Relaxed structures from a DFT study of interstitial O in amorphous In-Ga oxide (In:Ga = 1:1)

They can include metastable forms and reference structures, such as a clean host or a free molecule. Learned potentials proposed many of the starting structures, and made any amorphous part.

A periodic cell (Ga36In36O109), relaxed in r2SCAN:
181
Lattice="13.2311 0 0 0 13.2311 0 0 0 13.2311" pbc="T T T"
O 8.147 9.63 0.033
In 3.073 0.743 0.12
Ga 0.891 3.424 0.067
O 6.785 3.844 0.18
O 6.907 6.688 0.229
O 3.147 11.773 0.156
In 11.272 1.079 0.325
O 9.153 5.087 0.33
In 4.831 10.613 0.509
O 4.314 8.538 0.794
In 11.002 4.315 0.856
O 12.587 5.538 0.901
O 12.795 2.556 1.033
O 1.91 4.595 1.006
O 9.304 11.794 1.123
O 1.818 7.58 1.244
Ga 0.268 9.118 1.185
O 4.721 5.597 1.287
Ga 7.675 5.143 1.407
O 6.313 11.636 1.481
In 6.019 2.484 1.631
O 11.869 10.094 1.608
O 12.261 13.04 1.57
O 1.989 0.755 1.893
O 9.784 1.317 1.925
In 5.646 7.395 1.971
In 7.9 10.361 2.03
Ga 3.429 4.572 2.052
O 1.559 9.957 2.242
O 4.084 2.888 2.315
Ga 3.007 8.79 2.262
In 0.773 6.004 2.374
O 4.227 0.056 2.546
In 2.461 11.888 2.617
Ga 9.381 12.864 2.618
O 12.933 7.937 2.74
O 4.033 10.396 2.666
In 0.134 1.165 2.792
O 7.245 3.856 2.772
O 7.252 6.359 2.802
Ga 11.107 8.699 2.756
Ga 12.117 11.545 2.753
O 10.407 4.083 2.852
O 9.366 9.251 2.891
Ga 5.959 12.723 2.941
O 6.701 1.212 3.156
O 6.65 8.969 3.198
Ga 3.274 1.526 3.308
O 10.371 6.956 3.305
Ga 10.298 2.356 3.383
O 2.502 5.295 3.46
O 7.923 12.091 3.536
O 4.052 7.802 3.555
O 0.464 12.186 3.553
O 10.677 12.245 3.808
O 1.621 2.204 4.006
O 12.865 5.33 4.018
Ga 11.035 5.427 4.017
In 8.493 7.702 4.011
O 11.877 1.781 4.167
Ga 6.707 5 4.169
O 11.876 9.863 4.157
In 5.11 9.795 4.376
Ga 0.1 8.62 4.457
O 9.241 1.568 4.682
O 4.908 5.037 4.665
Ga 3.451 6.343 4.653
O 5.504 11.956 4.651
Ga 7.41 1.819 4.798
O 2.665 12.363 4.78
O 1.558 7.219 4.916
O 4.223 1.548 5.003
O 7.782 6.094 5.25
O 1.216 9.807 5.275
Ga 1.045 11.635 5.371
In 10.93 0.346 5.503
O 6.915 3.472 5.523
Ga 0.215 6.034 5.641
In 7.484 11.992 5.611
Ga 4.183 12.982 5.57
Ga 1.45 2.798 5.695
O 10.584 4.796 5.68
O 12.292 7.632 5.728
O 9.337 8.748 5.72
In 10.758 10.337 5.784
In 4.756 3.365 6.013
O 12.596 12.303 6.035
O 4.009 9.626 6.11
O 6.923 0.678 6.177
O 6.85 10.092 6.181
O 0.208 4.052 6.336
In 8.628 4.728 6.512
O 3.6 6.73 6.488
O 9.5 11.994 6.466
In 2.275 8.485 6.572
O 2.778 3.618 6.708
O 1.465 1.381 6.955
In 11.512 3.377 6.981
Ga 8.123 8.913 7.025
O 11.784 1.312 7.216
O 9.468 2.979 7.305
Ga 0.109 0.19 7.39
O 0.535 6.496 7.44
O 1.443 11.67 7.364
O 4.454 12.765 7.376
Ga 12.504 8.005 7.566
In 5.353 9.447 7.615
O 11.722 9.901 7.572
O 6.78 7.932 7.747
O 4.68 2.447 8.004
O 0.805 9.046 8.107
In 6.058 0.787 8.168
Ga 2.814 2.086 8.175
Ga 4.005 6.129 8.16
O 8.737 5.761 8.273
Ga 9.023 11.726 8.324
In 0.919 4.69 8.353
O 5.617 5.265 8.4
O 8.792 9.851 8.448
Ga 13.219 10.764 8.438
O 3.024 8.469 8.628
O 7.304 12.289 8.553
In 3.052 11.973 8.739
O 12.078 4.321 8.845
O 7.12 2.524 8.929
O 11.328 7.582 8.905
Ga 8.946 2.582 8.98
O 4.336 7.889 8.956
O 13.013 12.562 9.008
O 2.72 5.373 9.175
O 4.9 10.521 9.325
O 2.599 0.666 9.428
In 7.182 6.646 9.354
O 10.418 11.604 9.435
O 1.692 2.977 9.459
Ga 5.899 3.791 9.466
O 9.505 0.949 9.63
In 10.299 5.931 9.621
In 10.518 9.415 9.619
In 11.422 0.061 10.078
O 9.664 3.765 10.193
In 1.533 8.835 10.169
O 12.705 9.783 10.219
O 2.022 10.959 10.236
O 5.522 0.354 10.291
In 6.369 11.701 10.418
O 8.968 7.51 10.467
Ga 1.35 1.344 10.697
O 12.701 1.615 10.734
Ga 4.863 9.1 10.719
O 7.002 4.903 10.764
O 4.852 3.209 10.888
In 11.825 3.529 10.85
O 6.16 7.778 10.87
In 2.718 4.164 10.951
Ga 8.803 0.478 11.302
O 1.269 7.126 11.297
O 11.201 5.506 11.436
Ga 5.756 1.676 11.548
O 3.24 8.941 11.501
O 8.11 12.032 11.508
O 0.473 4.347 11.715
O 10.477 10.059 11.747
O 7.649 1.812 11.787
O 3.763 5.686 11.835
O 5.66 10.382 11.851
O 1.515 0.027 12.002
In 8.54 3.772 11.993
Ga 1.854 11.463 12.02
O 10.457 13.184 12.02
In 7.871 7.987 12.139
Ga 12.262 9.793 12.051
O 2.198 2.455 12.232
In 12.854 6.386 12.236
In 5.643 5.312 12.418
O 10.575 2.866 12.606
In 2.89 7.305 12.715
Ga 9.236 11.064 12.665
O 0.587 10.416 12.819
O 12.433 8.252 13.063
O 5.081 1.355 13.223

A periodic cell (Ga36In36O109), relaxed in HSE06:
181
Lattice="13.2311 0 0 0 13.2311 0 0 0 13.2311" pbc="T T T"
O 8.155 9.599 0.025
In 3.067 0.742 0.108
Ga 0.894 3.427 0.06
O 3.158 11.779 0.135
O 6.763 3.828 0.189
O 6.869 6.669 0.242
In 11.285 1.104 0.319
O 9.121 5.074 0.337
In 4.819 10.611 0.507
O 4.315 8.534 0.796
In 10.982 4.355 0.85
O 12.576 5.554 0.899
O 12.816 2.54 1.019
O 1.883 4.569 1.055
O 9.293 11.763 1.103
O 1.819 7.566 1.236
Ga 0.256 9.126 1.192
O 4.724 5.571 1.322
Ga 7.64 5.138 1.411
O 6.305 11.599 1.494
In 6.002 2.481 1.644
O 11.869 10.09 1.638
O 12.269 13.053 1.551
O 2.007 0.741 1.887
O 9.782 1.303 1.903
In 5.622 7.378 1.988
In 7.899 10.338 2.021
Ga 3.414 4.565 2.075
Ga 2.999 8.78 2.249
O 1.573 9.96 2.203
O 4.082 2.885 2.338
In 0.764 6.006 2.376
O 4.23 0.04 2.559
In 2.467 11.88 2.618
Ga 9.385 12.847 2.583
O 4.021 10.386 2.66
Ga 12.128 11.567 2.731
In 0.151 1.169 2.761
O 7.223 3.856 2.77
O 10.431 4.071 2.842
O 7.235 6.356 2.809
O 12.94 7.948 2.756
Ga 11.104 8.703 2.783
O 9.349 9.218 2.881
Ga 5.964 12.713 2.934
O 6.704 1.203 3.149
O 6.637 8.96 3.198
Ga 3.279 1.509 3.311
O 10.375 6.951 3.325
Ga 10.304 2.34 3.356
O 2.494 5.313 3.472
O 7.933 12.083 3.516
O 0.478 12.175 3.534
O 4.035 7.796 3.552
O 10.685 12.25 3.771
O 1.626 2.177 4.011
Ga 11.038 5.414 4.019
O 12.865 5.352 4.028
In 8.49 7.678 4.008
O 11.882 1.754 4.116
Ga 6.698 4.982 4.179
O 11.853 9.846 4.19
In 5.1 9.792 4.351
Ga 0.086 8.613 4.484
O 5.517 11.936 4.642
O 9.254 1.569 4.668
O 4.905 5.03 4.689
Ga 3.449 6.341 4.668
Ga 7.422 1.805 4.796
O 2.678 12.345 4.779
O 4.229 1.524 5.001
O 1.543 7.223 4.956
O 7.79 6.069 5.242
O 1.219 9.806 5.265
Ga 1.055 11.634 5.362
In 10.952 0.329 5.454
O 6.908 3.451 5.514
In 7.501 11.982 5.578
Ga 4.197 12.962 5.567
Ga 1.449 2.788 5.693
O 10.589 4.787 5.681
Ga 0.205 6.035 5.661
O 9.306 8.725 5.724
O 12.286 7.637 5.76
In 10.733 10.278 5.808
In 4.756 3.335 5.997
O 12.634 12.329 6.018
O 4.043 9.591 6.094
O 6.942 0.652 6.169
O 6.872 10.121 6.224
O 0.213 4.04 6.336
O 9.509 11.966 6.44
In 8.646 4.75 6.524
O 3.575 6.722 6.499
In 2.286 8.506 6.566
O 2.788 3.591 6.697
O 1.46 1.381 6.959
In 11.508 3.382 6.99
Ga 8.123 8.921 7.05
O 11.767 1.323 7.153
O 9.467 3.018 7.331
Ga 0.084 0.222 7.373
O 1.468 11.634 7.366
O 4.463 12.749 7.374
O 0.477 6.457 7.47
Ga 12.504 7.983 7.598
In 5.364 9.465 7.614
O 11.739 9.921 7.575
O 6.783 7.957 7.783
O 4.688 2.422 7.974
O 0.802 9.026 8.1
In 6.068 0.784 8.164
Ga 2.824 2.085 8.163
Ga 3.991 6.132 8.169
O 8.719 5.767 8.286
Ga 9.022 11.738 8.299
In 0.911 4.666 8.358
O 5.597 5.275 8.443
O 8.839 9.862 8.444
Ga 0.025 10.777 8.404
O 3.039 8.491 8.615
O 7.324 12.316 8.585
In 3.049 11.993 8.735
O 12.097 4.27 8.848
O 7.117 2.529 8.937
O 11.287 7.619 8.922
O 4.312 7.905 8.929
Ga 8.942 2.616 9.001
O 13.006 12.578 8.975
O 2.7 5.378 9.18
O 4.935 10.52 9.327
O 2.6 0.673 9.417
In 7.154 6.643 9.37
O 10.419 11.663 9.409
O 1.718 2.98 9.456
Ga 5.91 3.797 9.49
In 10.591 9.509 9.58
O 9.53 0.999 9.651
In 10.248 5.98 9.663
In 11.437 0.093 10.072
In 1.554 8.85 10.15
O 9.648 3.8 10.221
O 12.736 9.81 10.209
O 2.051 10.965 10.236
O 5.535 0.359 10.296
In 6.378 11.718 10.431
O 8.884 7.425 10.517
Ga 1.359 1.361 10.688
O 12.713 1.64 10.712
Ga 4.87 9.127 10.719
O 6.971 4.895 10.793
O 4.843 3.198 10.883
In 11.824 3.552 10.853
In 2.72 4.164 10.945
O 6.129 7.783 10.878
Ga 8.822 0.485 11.302
O 1.258 7.171 11.302
O 11.234 5.533 11.413
O 3.248 8.94 11.487
O 8.13 12.038 11.506
Ga 5.757 1.676 11.556
O 0.479 4.362 11.721
O 10.498 10.082 11.714
O 7.653 1.809 11.792
O 3.731 5.661 11.895
O 5.657 10.406 11.856
O 1.538 0.038 11.984
O 10.485 -0.001 12.008
In 8.521 3.771 12.004
Ga 12.278 9.8 12.037
Ga 1.854 11.473 12.014
O 2.198 2.465 12.227
In 12.867 6.4 12.241
In 7.815 7.962 12.156
In 5.615 5.288 12.443
O 10.595 2.903 12.617
Ga 9.225 11.03 12.65
In 2.88 7.325 12.7
O 0.575 10.449 12.815
O 12.446 8.269 13.057
O 5.066 1.361 13.225

A periodic cell (Ga36In36O109, charge -1, net moment 1 μB), relaxed in r2SCAN:
181
Lattice="13.2311 0 0 0 13.2311 0 0 0 13.2311" pbc="T T T"
In 3.099 0.626 0.084
Ga 0.867 3.352 0.055
O 6.718 3.865 0.144
In 11.247 1.05 0.197
O 9.12 5.009 0.34
O 6.865 6.757 0.267
In 4.835 10.45 0.456
In 10.983 4.254 0.848
O 4.273 8.439 0.837
O 12.507 5.56 0.938
O 12.724 2.543 1.013
O 1.822 4.514 1.078
O 9.363 11.815 1.05
Ga 0.222 9.094 1.239
O 4.687 5.548 1.349
O 1.792 7.525 1.322
Ga 7.643 5.104 1.402
O 6.303 11.54 1.378
O 12.273 13.039 1.46
In 5.971 2.47 1.579
O 11.845 10.062 1.702
O 1.976 0.69 1.845
O 9.798 1.376 1.836
In 7.972 10.345 1.921
In 5.608 7.319 2.028
Ga 3.369 4.532 2.085
O 1.571 9.946 2.189
O 4.048 2.845 2.307
Ga 2.978 8.746 2.32
In 0.718 5.978 2.408
Ga 9.391 12.918 2.499
O 4.216 13.225 2.452
In 2.459 11.835 2.625
In 0.116 1.145 2.732
O 4.035 10.337 2.668
Ga 12.109 11.594 2.686
O 7.19 3.804 2.75
O 7.235 6.28 2.818
O 12.911 7.954 2.828
Ga 5.958 12.666 2.825
O 10.387 4.075 2.857
Ga 11.068 8.736 2.895
O 9.326 9.313 3.028
O 6.655 1.172 3.098
O 6.643 8.919 3.095
Ga 3.265 1.452 3.272
O 10.319 6.968 3.305
Ga 10.297 2.335 3.361
O 7.927 12.107 3.361
O 2.458 5.276 3.498
O 0.458 12.167 3.517
O 4.018 7.78 3.643
O 10.679 12.301 3.671
O 1.619 2.131 3.981
Ga 10.991 5.438 4.002
In 8.411 7.671 3.986
O 11.873 1.747 4.133
O 12.816 5.349 4.054
Ga 6.642 4.913 4.181
O 11.781 9.825 4.349
In 5.165 9.733 4.359
O 9.216 1.511 4.616
Ga 0.054 8.615 4.559
O 5.553 11.909 4.554
O 4.839 4.993 4.707
Ga 3.387 6.303 4.735
Ga 7.383 1.765 4.755
O 2.689 12.339 4.763
O 4.223 1.46 4.958
O 1.527 7.179 5.023
O 1.304 9.792 5.178
O 7.624 6.079 5.276
In 10.943 0.221 5.423
Ga 1.073 11.613 5.376
In 7.611 11.933 5.403
O 6.851 3.395 5.481
Ga 4.254 12.902 5.527
Ga 1.429 2.712 5.674
O 10.562 4.836 5.681
Ga 0.165 5.999 5.699
O 12.286 7.639 5.846
O 9.266 8.403 5.789
O 6.966 10.016 5.946
In 4.717 3.281 5.999
O 12.697 12.332 6.012
O 6.968 0.558 6.135
In 10.656 9.993 6.071
O 4.141 9.709 6.167
O 0.174 3.951 6.276
O 9.536 11.938 6.37
In 8.632 4.864 6.543
In 2.432 8.589 6.526
O 3.561 6.772 6.576
O 2.736 3.537 6.722
In 11.458 3.32 6.918
O 1.442 1.307 6.962
Ga 8.034 8.772 7.052
O 11.677 1.253 7.151
O 9.398 3.087 7.289
O 4.621 12.49 7.308
Ga 0.012 0.217 7.383
O 1.578 11.476 7.352
O 0.36 6.297 7.534
In 5.555 10.221 7.575
Ga 12.595 7.916 7.696
O 12.007 9.872 7.66
O 4.664 2.21 7.856
O 9.183 9.843 8.042
O 6.585 8.371 8.065
O 1.057 8.83 8.11
In 6.198 0.732 8.156
Ga 2.824 2 8.165
O 8.613 6.069 8.206
Ga 8.949 11.771 8.239
In 0.906 4.489 8.322
Ga 3.841 6.339 8.353
O 7.043 11.594 8.437
O 5.452 5.39 8.502
Ga 0.297 10.708 8.584
In 3.091 11.959 8.739
O 7.062 2.676 8.838
O 12.14 3.99 8.807
O 8.28 0.243 8.975
Ga 8.893 2.733 8.977
O 11.279 7.612 8.969
O 13.105 12.563 9
O 3.649 8.036 9.127
O 2.622 5.286 9.203
O 10.393 11.711 9.342
O 2.668 0.601 9.43
In 6.983 6.733 9.355
O 1.713 2.849 9.486
Ga 5.881 3.898 9.52
In 10.701 9.585 9.526
O 4.686 10.562 9.464
In 10.033 6.157 9.783
O 9.937 1.47 9.868
In 11.513 0.03 10.113
O 9.51 4.037 10.149
In 1.723 8.597 10.086
O 1.905 10.828 10.077
O 5.592 0.261 10.23
O 12.841 9.649 10.191
O 8.636 7.608 10.515
In 6.311 11.564 10.511
Ga 4.633 8.934 10.567
Ga 1.37 1.268 10.712
O 4.774 3.121 10.78
In 11.733 3.501 10.79
O 6.931 4.916 10.786
O 12.731 1.548 10.917
Ga 8.746 0.443 10.989
In 2.675 4.104 10.969
O 5.779 7.496 10.955
O 11.215 5.539 11.364
O 1.299 7.048 11.352
O 8.09 11.999 11.44
Ga 5.74 1.643 11.462
O 7.631 1.797 11.629
O 10.624 10.151 11.636
O 0.422 4.29 11.73
O 3.139 9.081 11.673
O 5.822 9.988 11.818
Ga 1.919 11.28 11.935
O 1.633 13.109 11.908
In 8.475 3.751 11.979
O 3.662 5.587 11.972
Ga 12.365 9.732 12.003
O 10.361 13.078 11.954
In 7.466 8.239 12.109
O 2.176 2.375 12.26
In 12.848 6.337 12.257
In 5.616 5.434 12.412
O 10.541 2.868 12.525
Ga 9.376 11.172 12.556
In 2.859 7.29 12.782
O 0.572 10.46 12.859
O 12.476 8.232 13.074
O 5.088 1.316 13.152
O 8.364 9.657 13.208
O 3.267 11.676 13.226

A periodic cell (Ga36In36O109, charge -1, net moment 1 μB), relaxed in HSE06:
181
Lattice="13.2311 0 0 0 13.2311 0 0 0 13.2311" pbc="T T T"
In 3.09 0.63 0.073
Ga 0.876 3.363 0.053
In 11.245 1.069 0.19
O 6.709 3.859 0.156
O 6.852 6.752 0.28
O 9.11 4.991 0.362
In 4.815 10.453 0.442
O 4.283 8.441 0.84
In 10.985 4.273 0.854
O 12.514 5.563 0.939
O 12.738 2.542 1
O 9.352 11.796 1.035
O 1.82 4.5 1.107
Ga 0.22 9.098 1.249
O 1.802 7.517 1.317
Ga 7.627 5.096 1.413
O 4.691 5.544 1.363
O 6.287 11.507 1.39
O 12.283 13.06 1.435
In 5.964 2.465 1.583
O 11.856 10.061 1.727
O 1.985 0.691 1.837
O 9.796 1.356 1.823
In 7.962 10.332 1.915
In 5.598 7.314 2.045
Ga 3.372 4.533 2.099
O 1.588 9.948 2.156
O 4.056 2.847 2.323
Ga 2.982 8.742 2.311
In 0.73 5.981 2.41
Ga 9.388 12.899 2.479
O 4.203 13.208 2.457
Ga 12.122 11.622 2.645
In 2.46 11.828 2.635
In 0.127 1.156 2.707
O 7.183 3.794 2.747
O 4.026 10.332 2.673
O 7.217 6.268 2.829
O 12.922 7.959 2.838
Ga 5.944 12.65 2.817
O 10.421 4.055 2.861
Ga 11.069 8.731 2.908
O 9.311 9.25 2.959
O 6.656 1.147 3.071
O 6.634 8.906 3.112
Ga 3.261 1.445 3.263
Ga 10.297 2.311 3.344
O 10.334 6.951 3.326
O 7.935 12.087 3.353
O 2.469 5.296 3.501
O 0.464 12.16 3.497
O 4.011 7.78 3.642
O 10.688 12.294 3.64
O 1.616 2.117 3.981
Ga 11.02 5.422 4.001
In 8.415 7.642 3.965
O 11.872 1.713 4.096
O 12.84 5.361 4.058
Ga 6.643 4.873 4.2
In 5.155 9.73 4.353
O 11.744 9.78 4.382
O 5.553 11.897 4.544
O 9.214 1.499 4.601
Ga 0.035 8.599 4.582
Ga 7.378 1.737 4.738
O 4.843 4.997 4.729
Ga 3.396 6.306 4.749
O 2.687 12.307 4.768
O 4.207 1.43 4.946
O 1.523 7.175 5.054
O 1.283 9.782 5.185
O 7.668 6.025 5.257
In 10.951 0.199 5.391
O 6.795 3.337 5.444
Ga 1.068 11.601 5.372
In 7.615 11.926 5.386
Ga 4.253 12.88 5.52
Ga 1.424 2.701 5.672
O 10.631 4.85 5.699
Ga 0.163 5.995 5.719
O 9.223 8.399 5.77
O 12.288 7.626 5.879
In 4.704 3.246 5.968
O 6.957 10.039 5.959
O 12.707 12.339 5.995
O 6.971 0.533 6.125
In 10.642 9.951 6.097
O 4.148 9.685 6.163
O 0.183 3.944 6.285
O 9.536 11.916 6.353
In 2.426 8.59 6.523
In 8.736 4.963 6.572
O 3.555 6.779 6.592
O 2.743 3.511 6.709
In 11.474 3.312 6.941
O 1.423 1.308 6.964
Ga 8.017 8.799 7.044
O 11.664 1.251 7.104
O 9.412 3.164 7.314
O 4.621 12.472 7.302
Ga 13.227 0.218 7.372
O 1.575 11.466 7.362
O 0.338 6.274 7.557
In 5.544 10.226 7.575
Ga 12.602 7.904 7.726
O 12.016 9.87 7.663
O 4.655 2.177 7.82
O 9.216 9.826 8.017
In 6.187 0.75 8.142
O 6.588 8.383 8.065
O 1.064 8.817 8.12
Ga 2.823 1.988 8.151
Ga 8.947 11.75 8.217
In 0.917 4.48 8.328
O 8.624 6.102 8.251
Ga 3.841 6.351 8.367
O 7.059 11.54 8.464
O 5.458 5.423 8.554
Ga 0.296 10.714 8.588
In 3.085 11.956 8.734
O 12.172 3.948 8.819
O 8.224 0.206 8.944
O 7.064 2.693 8.853
Ga 8.894 2.783 8.991
O 11.272 7.633 8.993
O 13.065 12.565 8.98
O 3.645 8.039 9.148
O 2.624 5.284 9.205
O 10.372 11.724 9.342
O 2.649 0.591 9.41
In 6.978 6.766 9.371
O 1.743 2.853 9.485
In 10.728 9.617 9.519
O 4.678 10.573 9.454
Ga 5.912 3.93 9.55
O 9.883 1.454 9.827
In 10.024 6.197 9.834
In 11.488 0.063 10.09
In 1.734 8.613 10.092
O 1.905 10.838 10.084
O 5.604 0.27 10.223
O 9.517 4.061 10.181
O 12.843 9.666 10.194
In 6.313 11.576 10.502
O 8.612 7.598 10.555
Ga 4.631 8.958 10.57
Ga 1.367 1.285 10.701
O 4.786 3.128 10.773
In 11.753 3.527 10.805
O 6.934 4.934 10.824
O 12.729 1.563 10.879
Ga 8.746 0.459 10.998
In 2.699 4.105 10.963
O 5.781 7.529 10.962
O 11.245 5.562 11.36
O 1.297 7.077 11.362
O 8.088 12.019 11.439
Ga 5.739 1.646 11.46
O 7.629 1.809 11.637
O 10.622 10.16 11.631
O 0.432 4.306 11.736
O 3.141 9.079 11.677
O 5.803 10.026 11.811
Ga 1.9 11.307 11.933
O 1.639 13.135 11.9
O 10.369 13.119 11.941
In 8.473 3.756 11.995
O 3.663 5.585 11.992
Ga 12.363 9.743 12.005
In 7.445 8.227 12.13
O 2.178 2.391 12.252
In 12.863 6.351 12.269
In 5.609 5.426 12.441
O 10.562 2.896 12.533
Ga 9.351 11.157 12.544
In 2.862 7.3 12.775
O 0.555 10.491 12.852
O 5.071 1.327 13.146
O 12.49 8.248 13.074
O 8.33 9.66 13.195
O 3.27 11.688 13.2

A periodic cell (Ga36In36O109, charge -2), relaxed in r2SCAN:
181
Lattice="13.2311 0 0 0 13.2311 0 0 0 13.2311" pbc="T T T"
Ga 0.868 3.334 0.038
In 3.154 0.607 0.11
O 6.731 3.868 0.144
O 3.214 11.625 0.131
In 11.256 1.057 0.187
O 9.115 5.047 0.333
O 6.851 6.779 0.278
In 4.835 10.432 0.481
O 4.258 8.42 0.842
In 10.971 4.276 0.854
O 12.506 5.564 0.926
O 12.735 2.536 1.018
O 9.364 11.812 1.049
O 1.812 4.487 1.094
Ga 0.205 9.065 1.235
O 1.783 7.5 1.331
Ga 7.648 5.104 1.406
O 4.696 5.524 1.366
O 6.304 11.533 1.382
O 12.281 13.034 1.446
In 5.982 2.473 1.578
O 11.839 10.044 1.709
O 1.98 0.69 1.843
O 9.802 1.368 1.832
In 7.98 10.341 1.9
In 5.599 7.31 2.042
Ga 3.363 4.516 2.09
O 1.557 9.917 2.183
O 4.052 2.83 2.302
Ga 2.966 8.724 2.335
In 0.706 5.953 2.413
O 4.224 13.223 2.417
Ga 9.392 12.915 2.497
In 2.458 11.814 2.575
In 0.12 1.147 2.72
O 4.027 10.309 2.686
Ga 12.11 11.593 2.662
O 7.203 3.797 2.751
O 7.23 6.274 2.827
O 12.899 7.939 2.838
Ga 5.961 12.664 2.821
O 10.381 4.08 2.864
Ga 11.059 8.724 2.914
O 9.312 9.281 2.998
O 6.663 1.167 3.088
O 6.636 8.913 3.091
Ga 3.26 1.436 3.264
Ga 10.298 2.335 3.349
O 10.313 6.956 3.329
O 7.932 12.098 3.358
O 2.457 5.26 3.507
O 0.463 12.149 3.493
O 4.012 7.757 3.651
O 10.686 12.291 3.662
O 1.618 2.13 3.979
Ga 10.978 5.428 4.037
In 8.406 7.66 4.007
O 11.875 1.745 4.116
O 12.805 5.337 4.067
Ga 6.653 4.9 4.19
In 5.171 9.727 4.369
O 11.755 9.803 4.374
O 5.547 11.907 4.54
O 9.22 1.506 4.601
Ga 0.032 8.598 4.574
Ga 7.389 1.752 4.749
O 4.847 4.979 4.719
O 2.69 12.33 4.733
Ga 3.386 6.282 4.751
O 4.221 1.443 4.937
O 1.524 7.157 5.039
O 1.296 9.776 5.163
O 7.658 6.037 5.282
Ga 1.075 11.602 5.347
In 10.944 0.228 5.411
In 7.605 11.93 5.4
O 6.855 3.377 5.478
Ga 4.247 12.891 5.525
Ga 1.434 2.715 5.674
O 10.543 4.82 5.708
Ga 0.165 5.979 5.72
O 9.257 8.434 5.788
O 12.281 7.609 5.854
O 6.958 10.015 5.924
In 4.726 3.249 5.999
O 12.7 12.322 5.988
O 6.955 0.552 6.116
In 10.625 10.046 6.092
O 4.143 9.695 6.172
O 0.181 3.95 6.285
O 9.526 11.998 6.371
In 2.429 8.587 6.519
In 8.605 4.807 6.603
O 3.558 6.769 6.59
O 2.747 3.534 6.718
O 1.444 1.301 6.949
In 11.457 3.311 6.931
O 11.695 1.246 7.13
Ga 8.039 8.803 7.068
O 9.412 3.032 7.298
O 1.576 11.463 7.333
O 4.612 12.454 7.293
Ga 0.019 0.202 7.365
O 0.333 6.281 7.562
In 5.56 10.263 7.572
Ga 12.567 7.905 7.704
O 11.997 9.877 7.657
O 4.656 2.134 7.812
O 9.18 9.92 8.012
O 6.582 8.409 8.072
O 1.041 8.818 8.095
In 6.256 0.738 8.181
Ga 2.83 1.981 8.155
O 8.593 6.135 8.173
Ga 8.901 11.932 8.26
In 0.901 4.477 8.352
Ga 3.831 6.352 8.373
O 7.028 11.611 8.428
O 5.446 5.427 8.532
Ga 0.295 10.697 8.571
In 3.085 11.945 8.732
O 7.051 2.764 8.771
O 12.155 3.948 8.815
O 8.333 0.49 8.924
Ga 8.905 2.505 8.96
O 11.243 7.624 8.972
O 13.105 12.547 8.979
O 2.611 5.297 9.219
O 3.627 8.047 9.153
O 10.357 11.777 9.346
O 2.659 0.583 9.409
In 6.974 6.775 9.358
O 1.745 2.839 9.491
In 10.667 9.624 9.503
O 4.678 10.578 9.471
Ga 5.926 3.947 9.551
In 10.008 6.13 9.765
O 10.216 1.64 10.056
O 9.421 4.031 10.07
In 1.704 8.6 10.075
O 1.889 10.815 10.067
In 11.569 0.025 10.151
O 5.571 0.277 10.239
O 12.822 9.642 10.175
O 8.635 7.612 10.521
In 6.322 11.592 10.502
Ga 4.616 8.978 10.578
Ga 1.428 1.254 10.742
In 11.62 3.379 10.746
O 4.802 3.149 10.792
O 6.923 4.984 10.819
Ga 8.822 0.496 10.888
O 12.814 1.498 11.026
In 2.678 4.106 10.98
O 5.768 7.55 10.96
O 11.2 5.471 11.333
O 1.285 7.063 11.35
O 8.117 12.058 11.378
Ga 5.774 1.659 11.453
O 7.666 1.826 11.57
O 10.615 10.156 11.618
O 0.445 4.278 11.717
O 3.108 9.13 11.69
O 5.793 10.04 11.829
In 8.486 3.788 11.944
O 1.78 13.067 11.888
O 3.653 5.605 11.984
Ga 12.351 9.709 11.987
Ga 1.951 11.222 11.958
O 10.38 13.04 11.976
In 7.465 8.249 12.11
In 12.831 6.292 12.217
O 2.213 2.362 12.278
In 5.603 5.438 12.442
Ga 9.386 11.233 12.523
O 10.522 2.884 12.575
In 2.835 7.31 12.777
O 0.55 10.451 12.85
O 5.133 1.312 13.148
O 12.471 8.205 13.054
O 8.348 9.705 13.165
